Relaxed point defects in LaMnTi2O6 (Pmn21)

Each is one defect in a periodic cell, named by the atoms that it adds and removes. Nearby atoms may have rearranged, and its site needn't be the most stable one. Unless it was free, the lattice is the bulk crystal's, which may come from another functional.

One O vacancy (La8Mn8O47Ti16, net moment 7.9 μB), relaxed in r2SCAN:
79
Lattice="0 0.0013 -10.7796 7.6691 -5.5175 -5.3892 -15.3383 0.0025 -21.5593" pbc="T T T"
O -6.151 -5.235 -33.974
Ti -9.58 -4.116 -32.357
O -7.682 -4.213 -31.701
O -9.978 -2.892 -30.853
Mn -7.665 -3.891 -29.534
O -11.516 -1.291 -28.993
O -6.157 -5.25 -28.591
O -9.23 -2.63 -28.156
O -3.805 -3.815 -27.198
Ti -5.782 -4.119 -26.924
Mn -11.505 -1.6 -26.824
O -7.708 -4.254 -26.326
O -13.006 -0.232 -25.882
O -9.984 -2.865 -25.487
O -5.504 -2.963 -25.371
O -7.695 -1.569 -24.619
La -3.815 -4.324 -24.319
Mn -7.623 -3.902 -24.184
Ti -9.609 -1.382 -24.242
O -11.515 -1.258 -23.603
O -1.528 -5.283 -23.169
O 1.499 -5.277 -23.174
O -9.283 -2.587 -22.745
O -6.115 -2.583 -22.707
O -3.836 -3.943 -21.971
La -7.699 -1.173 -21.587
Ti -5.748 -4.108 -21.548
Ti -1.93 -4.127 -21.55
Mn -11.492 -1.631 -21.45
O -0.009 -4.214 -20.915
O -12.996 -0.264 -20.52
O -10.004 -0.263 -20.462
O -2.301 -2.877 -20.093
O -5.372 -2.902 -20.049
O -7.682 -1.583 -19.248
Ti -9.61 -1.415 -18.861
Ti -5.752 -1.381 -18.853
La -3.828 -4.288 -18.814
Mn -0.023 -3.894 -18.736
O -3.826 -1.293 -18.238
O 1.512 -5.267 -17.796
O -1.518 -5.233 -17.808
O -6.111 -2.626 -17.355
O -1.546 -2.59 -17.388
O 3.827 -3.987 -16.588
Ti 1.916 -4.117 -16.184
La -7.68 -1.19 -16.196
Ti -1.88 -4.044 -16.103
Mn -3.775 -1.618 -16.058
O 0.009 -4.214 -15.509
O -5.358 -0.299 -15.099
O -10.015 -0.242 -15.09
O 2.324 -2.841 -14.739
O -0.016 -1.552 -13.887
La 3.816 -4.319 -13.521
Ti -5.76 -1.41 -13.466
Ti -1.924 -1.419 -13.527
Mn -0.196 -3.861 -13.429
O -3.821 -1.36 -12.869
O 6.173 -5.211 -12.446
O -1.548 -2.672 -12.05
O 1.567 -2.627 -12.014
O 3.827 -3.996 -11.172
Ti 1.89 -4.131 -10.804
La -0.013 -1.206 -10.847
Mn -3.863 -1.625 -10.679
O -5.353 -0.261 -9.707
O -2.351 -0.268 -9.733
O 2.296 -2.881 -9.321
O 0.002 -1.535 -8.502
La 3.822 -4.361 -8.148
Ti -1.926 -1.383 -8.094
Ti 1.929 -1.404 -8.105
O 6.143 -5.251 -7.036
O 1.529 -2.646 -6.638
La 0.019 -1.165 -5.456
Ti 5.744 -4.133 -5.406
O -2.334 -0.297 -4.345
Ti 1.924 -1.388 -2.701
